Relaxed structures from a DFT study of these cases:
- H2 adsorbed on a full inhibitor layer of bis(dimethylamino)dimethylsilane (bound by SiMe2(NMe2)2 → SiC6H17N2* + ½ H2; 1.9 per nm²) on bare Ru(0001)
- the reaction C6H17N2Si* + H2 → SiMe2(NMe2)2 + H* at a full inhibitor layer of bis(dimethylamino)dimethylsilane (bound by SiMe2(NMe2)2 → SiC6H17N2* + ½ H2; 1.9 per nm²) on bare Ru(0001)

They can include metastable forms and reference structures, such as a clean host or a free molecule. Learned potentials proposed many of the starting structures, and made any amorphous part.

A slab (C18H53N6Ru100Si3), relaxed in r2SCAN+rVV10 with the first 50 atoms held:
180
Lattice="13.485 0 0 -6.7425 11.6784 0 0 0 27.5" pbc="T T F"
Ru 0 1.557 6
Ru 2.697 1.557 6
Ru 5.394 1.557 6
Ru 8.091 1.557 6
Ru 10.788 1.557 6
Ru -1.349 3.893 6
Ru 1.348 3.893 6
Ru 4.045 3.893 6
Ru 6.742 3.893 6
Ru 9.439 3.893 6
Ru -2.697 6.229 6
Ru 0 6.229 6
Ru 2.697 6.229 6
Ru 5.394 6.229 6
Ru 8.091 6.229 6
Ru -4.046 8.564 6
Ru -1.349 8.564 6
Ru 1.348 8.564 6
Ru 4.045 8.564 6
Ru 6.742 8.564 6
Ru -5.394 10.9 6
Ru -2.697 10.9 6
Ru 0 10.9 6
Ru 2.697 10.9 6
Ru 5.394 10.9 6
Ru 1.348 0.779 8.126
Ru 4.045 0.779 8.126
Ru 6.742 0.779 8.126
Ru 9.439 0.779 8.126
Ru 12.136 0.779 8.126
Ru 0 3.114 8.126
Ru 2.697 3.114 8.126
Ru 5.394 3.114 8.126
Ru 8.091 3.114 8.126
Ru 10.788 3.114 8.126
Ru -1.349 5.45 8.126
Ru 1.348 5.45 8.126
Ru 4.045 5.45 8.126
Ru 6.742 5.45 8.126
Ru 9.439 5.45 8.126
Ru -2.697 7.786 8.126
Ru 0 7.786 8.126
Ru 2.697 7.786 8.126
Ru 5.394 7.786 8.126
Ru 8.091 7.786 8.126
Ru -4.046 10.121 8.126
Ru -1.349 10.121 8.126
Ru 1.348 10.121 8.126
Ru 4.045 10.121 8.126
Ru 6.742 10.121 8.126
Ru 2.692 1.556 10.248
Ru 5.394 1.56 10.247
Ru 8.087 1.554 10.238
Ru 2.705 6.221 10.249
Ru -1.348 8.582 10.217
Ru 6.745 8.568 10.249
Ru -5.399 10.906 10.238
Ru -0.014 10.897 10.249
Ru 2.698 10.9 10.244
Ru 5.394 10.903 10.245
Ru -0.009 1.561 10.271
Ru 10.802 1.56 10.254
Ru -1.343 3.882 10.254
Ru 1.345 3.888 10.258
Ru 4.057 3.891 10.26
Ru 6.729 3.9 10.272
Ru 9.444 3.892 10.254
Ru -2.7 6.227 10.257
Ru 0.002 6.234 10.258
Ru 5.399 6.218 10.252
Ru 8.087 6.225 10.25
Ru -4.045 8.561 10.255
Ru 1.346 8.56 10.261
Ru 4.042 8.565 10.256
Ru -2.686 10.903 10.251
Ru 6.747 0.731 12.282
Ru 1.394 0.773 12.283
Ru 4.041 0.753 12.289
Ru 9.401 0.76 12.265
Ru 2.684 3.088 12.276
Ru 8.1 3.107 12.264
Ru -1.356 5.442 12.283
Ru 1.354 5.477 12.274
Ru 9.444 5.471 12.284
Ru -2.697 7.788 12.329
Ru 0.006 7.794 12.332
Ru 2.682 7.798 12.295
Ru 5.385 7.824 12.274
Ru 8.116 7.815 12.278
Ru -4.086 10.144 12.289
Ru 1.382 10.134 12.296
Ru 4.025 10.084 12.288
Ru 6.761 10.094 12.281
Ru 12.136 0.73 12.372
Ru 0.018 3.128 12.4
Ru 5.4 3.084 12.376
Ru 10.74 3.114 12.351
Ru 4.019 5.459 12.35
Ru 6.773 5.489 12.383
Ru -1.353 10.12 12.397
C -1.394 8.701 14.023
H -2.251 7.908 14.159
H -0.457 8.082 14.263
H 7.626 2.733 14.546
C 10.445 3.012 14.487
H -1.344 5.062 14.532
C 3.861 5.526 14.497
N 12.121 0.566 14.644
N 5.532 3.038 14.643
H 5.611 7.549 14.571
N -0.146 3.295 14.7
N 6.765 5.742 14.667
H 7.37 7.764 14.702
H 4.216 10.478 14.718
H 0.738 0.236 14.751
H 10.011 0.29 14.793
H 4.484 1.233 14.821
H 6.662 1.284 14.843
H 9.575 2.421 14.788
H 0.399 5.336 14.788
H 8.842 5.991 14.839
H 3.795 6.563 14.839
H 6.488 10.467 14.815
H 3.47 2.678 14.895
H 10.311 4.015 14.904
H 2.951 5.046 14.861
H 0.951 10.011 14.915
C 6.522 7.153 15.04
H -4.179 9.666 15.021
C 6.755 2.351 15.081
H 1.859 3.664 15.101
C -0.448 4.697 15.061
C 4.194 11.498 15.13
H 1.434 1.958 15.156
C 4.417 2.254 15.212
Si 11.946 2.273 15.18
H 8.288 4.348 15.159
Si 5.356 4.752 15.176
H -3.487 11.26 15.192
C 6.552 11.511 15.156
C 8.047 5.392 15.303
H 1.723 7.538 15.29
C 1.094 2.957 15.415
C -3.505 10.269 15.646
Si -1.802 9.5 15.692
H 1.247 11.525 15.771
C 0.809 10.523 15.873
H 1.746 7.429 16.03
H -0.63 4.803 16.141
H 6.428 7.264 16.131
H 6.92 2.456 16.164
N -0.593 10.617 16.21
H 4.195 11.425 16.227
H 4.472 2.212 16.309
H 6.584 11.516 16.255
H 8.024 5.614 16.379
H -2.77 6.387 16.429
H -3.894 7.752 16.423
H 0.968 3.042 16.503
H 1.395 9.988 16.638
H -3.939 10.334 16.649
C -3.024 7.335 16.934
N -1.929 8.278 16.931
C 11.942 2.226 17.067
C 5.402 4.708 17.062
H -0.381 6.838 17.195
H 11.007 1.781 17.416
H 4.494 4.238 17.448
H 6.376 0.616 17.455
H -0.722 1.666 17.521
H -1.513 3.24 17.475
H 6.257 4.179 17.49
H 5.415 5.727 17.457
C -0.811 11.292 17.475
C -0.772 7.77 17.634
H 0.034 8.503 17.622
H -1.878 11.401 17.676
H -3.324 7.086 17.961
H -0.363 10.751 18.324
H -1.022 7.556 18.682

A slab (C18H53N6Ru100Si3), relaxed in r2SCAN+rVV10 with the first 50 atoms held:
180
Lattice="13.485 0 0 -6.7425 11.6784 0 0 0 27.5" pbc="T T F"
Ru 0 1.557 6
Ru 2.697 1.557 6
Ru 5.394 1.557 6
Ru 8.091 1.557 6
Ru 10.788 1.557 6
Ru -1.349 3.893 6
Ru 1.348 3.893 6
Ru 4.045 3.893 6
Ru 6.742 3.893 6
Ru 9.439 3.893 6
Ru -2.697 6.229 6
Ru 0 6.229 6
Ru 2.697 6.229 6
Ru 5.394 6.229 6
Ru 8.091 6.229 6
Ru -4.046 8.564 6
Ru -1.349 8.564 6
Ru 1.348 8.564 6
Ru 4.045 8.564 6
Ru 6.742 8.564 6
Ru -5.394 10.9 6
Ru -2.697 10.9 6
Ru 0 10.9 6
Ru 2.697 10.9 6
Ru 5.394 10.9 6
Ru 1.348 0.779 8.126
Ru 4.045 0.779 8.126
Ru 6.742 0.779 8.126
Ru 9.439 0.779 8.126
Ru 12.136 0.779 8.126
Ru 0 3.114 8.126
Ru 2.697 3.114 8.126
Ru 5.394 3.114 8.126
Ru 8.091 3.114 8.126
Ru 10.788 3.114 8.126
Ru -1.349 5.45 8.126
Ru 1.348 5.45 8.126
Ru 4.045 5.45 8.126
Ru 6.742 5.45 8.126
Ru 9.439 5.45 8.126
Ru -2.697 7.786 8.126
Ru 0 7.786 8.126
Ru 2.697 7.786 8.126
Ru 5.394 7.786 8.126
Ru 8.091 7.786 8.126
Ru -4.046 10.121 8.126
Ru -1.349 10.121 8.126
Ru 1.348 10.121 8.126
Ru 4.045 10.121 8.126
Ru 6.742 10.121 8.126
Ru 2.692 1.557 10.248
Ru 5.394 1.561 10.247
Ru 8.087 1.554 10.238
Ru 2.705 6.221 10.248
Ru -1.348 8.582 10.217
Ru 6.745 8.567 10.249
Ru -5.399 10.906 10.238
Ru -0.014 10.897 10.249
Ru 2.698 10.9 10.244
Ru 5.394 10.902 10.245
Ru -0.009 1.561 10.271
Ru 10.802 1.559 10.254
Ru -1.343 3.882 10.254
Ru 1.345 3.888 10.258
Ru 4.057 3.891 10.26
Ru 6.728 3.9 10.272
Ru 9.445 3.892 10.254
Ru -2.701 6.227 10.257
Ru 0.002 6.234 10.258
Ru 5.399 6.218 10.251
Ru 8.087 6.224 10.251
Ru -4.045 8.561 10.255
Ru 1.346 8.56 10.261
Ru 4.042 8.565 10.256
Ru -2.686 10.903 10.251
Ru 6.747 0.731 12.282
Ru 1.394 0.773 12.283
Ru 4.041 0.753 12.29
Ru 9.401 0.759 12.265
Ru 2.683 3.088 12.276
Ru 8.1 3.108 12.265
Ru -1.357 5.442 12.283
Ru 1.354 5.476 12.274
Ru 4.018 5.46 12.349
Ru 9.444 5.471 12.284
Ru -2.698 7.788 12.329
Ru 0.006 7.794 12.332
Ru 2.682 7.797 12.294
Ru 5.385 7.823 12.274
Ru 8.117 7.815 12.278
Ru -4.086 10.144 12.289
Ru 1.382 10.134 12.297
Ru 4.025 10.084 12.288
Ru 6.761 10.094 12.281
Ru 12.137 0.73 12.372
Ru 0.017 3.129 12.401
Ru 5.398 3.085 12.376
Ru 10.739 3.112 12.351
Ru 6.773 5.489 12.383
Ru -1.353 10.12 12.397
C -1.393 8.7 14.02
H -2.248 7.907 14.159
H -0.455 8.078 14.257
H 7.621 2.734 14.54
C 10.439 3.001 14.487
H -1.368 5.052 14.531
C 3.859 5.532 14.495
N 12.126 0.563 14.641
N 5.528 3.042 14.643
H 5.612 7.552 14.565
N -0.154 3.297 14.702
N 6.764 5.744 14.667
H 7.371 7.766 14.698
H 4.229 10.47 14.712
H 0.745 0.243 14.75
H 10.017 0.278 14.79
H 4.477 1.238 14.823
H 6.655 1.287 14.844
H 9.571 2.403 14.783
H 0.373 5.343 14.785
H 8.84 5.992 14.848
H 3.794 6.571 14.834
H 6.502 10.469 14.808
H 3.466 2.684 14.9
H 10.298 4.001 14.907
H 2.948 5.055 14.859
H 0.958 10.006 14.908
C 6.522 7.156 15.036
H -4.173 9.656 15.043
C 6.751 2.354 15.079
H 1.848 3.679 15.109
C -0.468 4.698 15.06
C 4.202 11.489 15.126
H 1.433 1.971 15.158
C 4.413 2.26 15.214
Si 11.943 2.268 15.18
H 8.284 4.349 15.166
Si 5.353 4.757 15.175
H -3.475 11.248 15.193
C 6.56 11.512 15.152
C 8.043 5.393 15.309
H 1.69 7.523 15.277
C 1.087 2.967 15.419
Si -1.79 9.491 15.694
C -3.492 10.261 15.657
H 1.252 11.525 15.755
C 0.819 10.522 15.864
H 1.714 7.404 16.016
H -0.649 4.806 16.14
H 6.425 7.271 16.126
H 6.921 2.463 16.16
N -0.582 10.61 16.208
H 4.204 11.414 16.223
H 4.471 2.218 16.311
H 6.59 11.514 16.251
H 8.016 5.615 16.385
H -3.871 7.733 16.426
H 0.959 3.049 16.507
H -2.752 6.364 16.474
H 1.412 9.992 16.628
H -3.917 10.339 16.662
N -1.906 8.265 16.928
C -3.005 7.327 16.951
C 11.938 2.215 17.067
C 5.396 4.711 17.061
H -0.376 6.826 17.272
H 6.388 0.615 17.445
H 11.003 1.767 17.414
H 4.473 4.27 17.445
H -0.726 1.655 17.519
H -1.519 3.228 17.477
H 6.234 4.155 17.489
H 5.442 5.728 17.458
C -0.797 11.29 17.47
H 0.056 8.506 17.611
C -0.758 7.783 17.66
H -1.864 11.399 17.673
H -3.31 7.107 17.984
H -0.347 10.754 18.321
H -1.011 7.628 18.718

A slab (C18H51N6Ru100Si3), relaxed in r2SCAN+rVV10 with the first 50 atoms held:
178
Lattice="13.485 0 0 -6.7425 11.6784 0 0 0 27.5" pbc="T T F"
Ru 0 1.557 6
Ru 2.697 1.557 6
Ru 5.394 1.557 6
Ru 8.091 1.557 6
Ru 10.788 1.557 6
Ru -1.349 3.893 6
Ru 1.348 3.893 6
Ru 4.045 3.893 6
Ru 6.742 3.893 6
Ru 9.439 3.893 6
Ru -2.697 6.229 6
Ru 0 6.229 6
Ru 2.697 6.229 6
Ru 5.394 6.229 6
Ru 8.091 6.229 6
Ru -4.046 8.564 6
Ru -1.349 8.564 6
Ru 1.348 8.564 6
Ru 4.045 8.564 6
Ru 6.742 8.564 6
Ru -5.394 10.9 6
Ru -2.697 10.9 6
Ru 0 10.9 6
Ru 2.697 10.9 6
Ru 5.394 10.9 6
Ru 1.348 0.779 8.126
Ru 4.045 0.779 8.126
Ru 6.742 0.779 8.126
Ru 9.439 0.779 8.126
Ru 12.136 0.779 8.126
Ru 0 3.114 8.126
Ru 2.697 3.114 8.126
Ru 5.394 3.114 8.126
Ru 8.091 3.114 8.126
Ru 10.788 3.114 8.126
Ru -1.349 5.45 8.126
Ru 1.348 5.45 8.126
Ru 4.045 5.45 8.126
Ru 6.742 5.45 8.126
Ru 9.439 5.45 8.126
Ru -2.697 7.786 8.126
Ru 0 7.786 8.126
Ru 2.697 7.786 8.126
Ru 5.394 7.786 8.126
Ru 8.091 7.786 8.126
Ru -4.046 10.121 8.126
Ru -1.349 10.121 8.126
Ru 1.348 10.121 8.126
Ru 4.045 10.121 8.126
Ru 6.742 10.121 8.126
Ru 2.692 1.557 10.248
Ru 5.394 1.561 10.247
Ru 8.087 1.555 10.238
Ru 2.705 6.221 10.249
Ru -1.348 8.582 10.216
Ru 6.745 8.568 10.249
Ru -5.398 10.905 10.238
Ru -0.014 10.897 10.248
Ru 2.698 10.901 10.243
Ru 5.393 10.902 10.245
Ru -0.009 1.561 10.27
Ru 10.802 1.56 10.254
Ru -1.343 3.881 10.254
Ru 1.344 3.888 10.258
Ru 4.057 3.891 10.26
Ru 6.728 3.901 10.273
Ru 9.444 3.892 10.255
Ru -2.701 6.227 10.257
Ru 0.002 6.234 10.258
Ru 5.399 6.219 10.251
Ru 8.087 6.224 10.251
Ru -4.045 8.561 10.254
Ru 1.346 8.559 10.26
Ru 4.042 8.565 10.257
Ru -2.686 10.903 10.251
Ru 6.747 0.732 12.282
Ru 1.394 0.771 12.282
Ru 4.041 0.752 12.29
Ru 9.4 0.762 12.265
Ru 2.685 3.087 12.275
Ru 8.099 3.109 12.266
Ru -1.358 5.442 12.283
Ru 1.351 5.476 12.275
Ru 4.015 5.46 12.348
Ru 9.443 5.471 12.285
Ru -2.698 7.788 12.329
Ru 0.008 7.792 12.334
Ru 2.681 7.798 12.294
Ru 5.385 7.824 12.274
Ru 8.118 7.816 12.278
Ru -4.086 10.144 12.29
Ru 1.382 10.136 12.295
Ru 4.024 10.084 12.286
Ru 6.762 10.095 12.281
Ru 12.135 0.729 12.372
Ru 0.019 3.125 12.401
Ru 5.398 3.086 12.377
Ru 10.741 3.115 12.353
Ru 6.77 5.491 12.385
Ru -1.353 10.123 12.395
C -1.379 8.696 14.009
H -2.241 7.912 14.156
H -0.439 8.068 14.243
H 7.631 2.807 14.54
C 10.451 3.02 14.491
C 3.822 5.517 14.494
H 5.544 7.543 14.542
N 12.109 0.556 14.641
N 5.53 3.05 14.644
H -1.305 5.048 14.566
N -0.132 3.265 14.703
N 6.734 5.761 14.671
H 7.299 7.796 14.697
H 4.18 10.482 14.704
H 0.72 0.192 14.762
H 9.996 0.307 14.771
H 4.535 1.215 14.835
H 6.711 1.328 14.84
H 9.576 2.437 14.794
H 2.928 4.989 14.831
H 0.439 5.298 14.809
H 6.446 10.44 14.815
H 3.48 2.63 14.897
H 10.326 4.025 14.907
H 8.8 6.067 14.873
H 3.705 6.547 14.852
H 0.986 9.963 14.864
C 6.459 7.171 15.026
H 1.443 1.909 15.114
C 6.773 2.397 15.078
H 1.872 3.613 15.133
C -0.412 4.666 15.085
H -4.141 9.63 15.104
C 4.169 11.502 15.117
C 4.438 2.238 15.218
Si 11.946 2.263 15.181
H 8.292 4.409 15.186
Si 5.329 4.763 15.175
C 6.526 11.482 15.16
C 8.018 5.445 15.327
H -3.468 11.233 15.267
C 1.103 2.897 15.412
Si -1.745 9.493 15.686
C -3.457 10.237 15.711
H 1.311 11.495 15.679
C 0.865 10.501 15.812
H 6.342 7.292 16.114
H 6.939 2.509 16.159
H -0.581 4.761 16.168
H -2.64 6.415 16.189
N -0.53 10.618 16.169
H 4.16 11.428 16.214
H 4.494 2.207 16.315
H 6.549 11.484 16.259
H 7.972 5.666 16.403
H 0.972 2.94 16.502
H -3.786 7.709 16.564
H 1.459 9.975 16.579
H -0.076 6.972 16.68
H -3.854 10.287 16.73
C -2.846 7.252 16.879
N -1.788 8.241 16.908
C 11.945 2.204 17.068
C 5.365 4.716 17.062
H 6.49 0.609 17.415
H 11.004 1.771 17.416
H 4.442 4.271 17.441
C -0.534 7.689 17.38
C -0.716 11.293 17.439
H -0.728 1.627 17.515
H -1.492 3.213 17.485
H 6.202 4.163 17.494
H 5.404 5.733 17.46
H 0.19 8.487 17.553
H -1.778 11.422 17.656
H -2.998 6.822 17.878
H -0.687 7.166 18.332
H -0.267 10.741 18.281

A slab (C12H35N4Ru100Si2), relaxed in r2SCAN+rVV10 with the first 50 atoms held:
153
Lattice="13.485 0 0 -6.7425 11.6784 0 0 0 27.5" pbc="T T F"
Ru 0 1.557 6
Ru 2.697 1.557 6
Ru 5.394 1.557 6
Ru 8.091 1.557 6
Ru 10.788 1.557 6
Ru -1.349 3.893 6
Ru 1.348 3.893 6
Ru 4.045 3.893 6
Ru 6.742 3.893 6
Ru 9.439 3.893 6
Ru -2.697 6.229 6
Ru 0 6.229 6
Ru 2.697 6.229 6
Ru 5.394 6.229 6
Ru 8.091 6.229 6
Ru -4.046 8.564 6
Ru -1.349 8.564 6
Ru 1.348 8.564 6
Ru 4.045 8.564 6
Ru 6.742 8.564 6
Ru -5.394 10.9 6
Ru -2.697 10.9 6
Ru 0 10.9 6
Ru 2.697 10.9 6
Ru 5.394 10.9 6
Ru 1.348 0.779 8.126
Ru 4.045 0.779 8.126
Ru 6.742 0.779 8.126
Ru 9.439 0.779 8.126
Ru 12.136 0.779 8.126
Ru 0 3.114 8.126
Ru 2.697 3.114 8.126
Ru 5.394 3.114 8.126
Ru 8.091 3.114 8.126
Ru 10.788 3.114 8.126
Ru -1.349 5.45 8.126
Ru 1.348 5.45 8.126
Ru 4.045 5.45 8.126
Ru 6.742 5.45 8.126
Ru 9.439 5.45 8.126
Ru -2.697 7.786 8.126
Ru 0 7.786 8.126
Ru 2.697 7.786 8.126
Ru 5.394 7.786 8.126
Ru 8.091 7.786 8.126
Ru -4.046 10.121 8.126
Ru -1.349 10.121 8.126
Ru 1.348 10.121 8.126
Ru 4.045 10.121 8.126
Ru 6.742 10.121 8.126
Ru 5.395 1.555 10.249
Ru 8.087 1.556 10.248
Ru 1.349 3.888 10.25
Ru 5.396 6.226 10.245
Ru 8.088 6.228 10.25
Ru -1.352 8.58 10.22
Ru 4.05 8.567 10.246
Ru -5.399 10.904 10.246
Ru -2.69 10.899 10.243
Ru -0.01 10.9 10.25
Ru 2.698 10.898 10.247
Ru -0.005 1.562 10.269
Ru 2.695 1.558 10.25
Ru 10.798 1.558 10.255
Ru -1.343 3.882 10.252
Ru 4.049 3.889 10.255
Ru 6.739 3.891 10.257
Ru 9.444 3.889 10.254
Ru -2.702 6.228 10.25
Ru 0.005 6.236 10.254
Ru 2.7 6.226 10.254
Ru -4.048 8.562 10.251
Ru 1.346 8.561 10.268
Ru 6.743 8.561 10.259
Ru 5.394 10.899 10.252
Ru 1.392 0.766 12.281
Ru 4.047 0.775 12.301
Ru 6.73 0.778 12.308
Ru 9.406 0.772 12.271
Ru 2.729 3.114 12.295
Ru 5.392 3.105 12.308
Ru 8.064 3.123 12.294
Ru 10.746 3.127 12.342
Ru -1.361 5.446 12.274
Ru 4.067 5.441 12.304
Ru 6.743 5.449 12.303
Ru 1.399 5.453 12.295
Ru 9.41 5.463 12.291
Ru -2.716 7.786 12.327
Ru 2.736 7.778 12.319
Ru 5.396 7.777 12.301
Ru 8.084 7.783 12.307
Ru -4.089 10.141 12.287
Ru 1.383 10.139 12.312
Ru 4.036 10.083 12.285
Ru 6.758 10.084 12.293
Ru 12.136 0.745 12.37
Ru 0.019 3.138 12.38
Ru -0.02 7.799 12.35
Ru -1.365 10.13 12.377
H 1.371 7.034 13.362
C -1.485 8.733 13.996
H -2.396 8.032 14.183
H -0.591 8.061 14.244
C 10.505 3.177 14.481
H 1.402 10.345 14.501
N 12.073 0.656 14.63
N -0.027 3.307 14.647
H -1.14 5.138 14.567
H 9.942 0.506 14.72
H 4.071 10.636 14.712
H 0.663 0.211 14.826
H 9.597 2.654 14.803
H 10.402 4.206 14.847
H 0.624 5.313 14.763
H 6.861 0.774 14.866
H 2.041 3.578 14.931
H 6.333 10.495 14.857
H 1.534 1.896 14.991
C -0.246 4.716 15.053
H -3.065 11.644 15.062
C 4.091 11.668 15.091
Si 11.998 2.38 15.163
C 6.443 11.536 15.191
C 1.251 2.904 15.282
H -4.007 10.188 15.321
C 1.089 10.042 15.54
H 1.073 8.952 15.564
Si -1.615 9.706 15.63
C -3.148 10.757 15.695
C 6.604 0.386 15.874
N -0.175 10.619 15.897
H -0.378 4.804 16.14
H 5.642 0.813 16.153
H -3.619 7.889 16.231
H 1.889 10.393 16.204
H 4.052 11.626 16.189
H -2.417 6.597 16.321
H 6.43 11.55 16.289
H 1.187 2.976 16.375
H 7.366 0.759 16.57
H -3.359 11.058 16.726
C -2.766 7.523 16.808
N -1.728 8.532 16.904
C 12.033 2.344 17.046
H -0.072 7.239 17.277
H 11.133 1.852 17.422
H -1.472 3.361 17.443
H -0.589 1.836 17.481
C -0.61 8.099 17.712
H -3.131 7.252 17.806
H 0.099 8.915 17.843
H -0.96 7.792 18.705

A slab (C12H35N4Ru100Si2), relaxed in r2SCAN+rVV10 with the first 50 atoms held:
153
Lattice="13.485 0 0 -6.7425 11.6784 0 0 0 27.5" pbc="T T F"
Ru 0 1.557 6
Ru 2.697 1.557 6
Ru 5.394 1.557 6
Ru 8.091 1.557 6
Ru 10.788 1.557 6
Ru -1.348 3.893 6
Ru 1.348 3.893 6
Ru 4.045 3.893 6
Ru 6.742 3.893 6
Ru 9.44 3.893 6
Ru -2.697 6.228 6
Ru 0 6.228 6
Ru 2.697 6.228 6
Ru 5.394 6.228 6
Ru 8.091 6.228 6
Ru -4.045 8.564 6
Ru -1.348 8.564 6
Ru 1.348 8.564 6
Ru 4.045 8.564 6
Ru 6.742 8.564 6
Ru -5.394 10.9 6
Ru -2.697 10.9 6
Ru 0 10.9 6
Ru 2.697 10.9 6
Ru 5.394 10.9 6
Ru 1.348 0.779 8.126
Ru 4.045 0.779 8.126
Ru 6.742 0.779 8.126
Ru 9.44 0.779 8.126
Ru 12.136 0.779 8.126
Ru 0 3.114 8.126
Ru 2.697 3.114 8.126
Ru 5.394 3.114 8.126
Ru 8.091 3.114 8.126
Ru 10.788 3.114 8.126
Ru -1.348 5.45 8.126
Ru 1.348 5.45 8.126
Ru 4.045 5.45 8.126
Ru 6.742 5.45 8.126
Ru 9.44 5.45 8.126
Ru -2.697 7.786 8.126
Ru 0 7.786 8.126
Ru 2.697 7.786 8.126
Ru 5.394 7.786 8.126
Ru 8.091 7.786 8.126
Ru -4.045 10.121 8.126
Ru -1.348 10.121 8.126
Ru 1.348 10.121 8.126
Ru 4.045 10.121 8.126
Ru 6.742 10.121 8.126
Ru 2.696 1.557 10.25
Ru 8.088 1.555 10.249
Ru -2.701 6.228 10.248
Ru 0.004 6.236 10.248
Ru 5.394 6.226 10.25
Ru -1.351 8.58 10.22
Ru -5.399 10.903 10.246
Ru -2.69 10.899 10.246
Ru 2.697 10.9 10.245
Ru -0.004 1.56 10.266
Ru 5.396 1.557 10.251
Ru 10.797 1.558 10.256
Ru -1.345 3.88 10.252
Ru 1.348 3.891 10.254
Ru 4.05 3.887 10.25
Ru 6.738 3.891 10.257
Ru 9.446 3.888 10.253
Ru 2.7 6.226 10.257
Ru 8.088 6.228 10.25
Ru -4.049 8.561 10.254
Ru 1.344 8.563 10.259
Ru 4.045 8.563 10.264
Ru 6.747 8.563 10.252
Ru -0.009 10.898 10.252
Ru 5.394 10.9 10.251
Ru 1.393 0.762 12.281
Ru 4.047 0.775 12.3
Ru 6.731 0.777 12.313
Ru 9.405 0.774 12.274
Ru 2.724 3.115 12.293
Ru 5.398 3.107 12.309
Ru 8.065 3.124 12.292
Ru 10.752 3.131 12.344
Ru 4.054 5.43 12.327
Ru 6.753 5.442 12.303
Ru -1.352 5.452 12.267
Ru 1.375 5.467 12.28
Ru 9.408 5.464 12.29
Ru -2.71 7.785 12.326
Ru -0.002 7.789 12.325
Ru 2.697 7.785 12.324
Ru 5.411 7.792 12.326
Ru 8.085 7.78 12.307
Ru -4.087 10.14 12.289
Ru 1.388 10.131 12.307
Ru 4.039 10.094 12.285
Ru 6.756 10.088 12.293
Ru 12.139 0.75 12.369
Ru 0.031 3.135 12.374
Ru -1.359 10.126 12.377
H 4.057 7.001 13.387
C -1.411 8.688 13.969
H -2.304 7.962 14.165
H -0.492 8.024 14.207
C 10.554 3.229 14.488
N 12.078 0.683 14.632
N 0.031 3.308 14.633
H -1.043 5.162 14.582
H 1.469 10.27 14.556
H 9.942 0.573 14.706
H 0.732 5.306 14.685
H 4.045 10.688 14.723
H 0.657 0.192 14.842
H 6.886 0.685 14.809
H 9.639 2.731 14.829
H 10.48 4.266 14.838
H 2.111 3.523 14.881
H 6.295 10.501 14.863
H 1.556 1.857 14.969
C -0.136 4.726 15.027
C 10.821 0.045 15.09
H -3.057 11.522 15.055
Si 12.039 2.411 15.16
C 6.426 11.538 15.2
C 1.306 2.876 15.251
H -3.959 10.049 15.36
Si -1.55 9.626 15.626
C 1.145 10.001 15.597
H 1.141 8.912 15.656
C -3.105 10.645 15.704
C 6.621 0.335 15.831
N -0.135 10.571 15.915
H 5.65 0.759 16.08
H -0.205 4.832 16.119
H -3.466 7.698 16.143
H 10.772 0.017 16.188
H 1.262 2.964 16.344
H 1.926 10.384 16.267
H 6.405 11.552 16.297
H -2.251 6.441 16.397
H 7.371 0.751 16.516
H -3.299 10.957 16.735
C -2.642 7.394 16.793
N -1.626 8.425 16.872
C 12.096 2.385 17.042
H 11.198 1.902 17.436
H -1.397 3.406 17.429
H -0.523 1.876 17.47
H 0.023 7.212 17.457
H -3.061 7.189 17.785
C -0.558 8.09 17.785
H 0.124 8.932 17.894
H -0.966 7.855 18.777
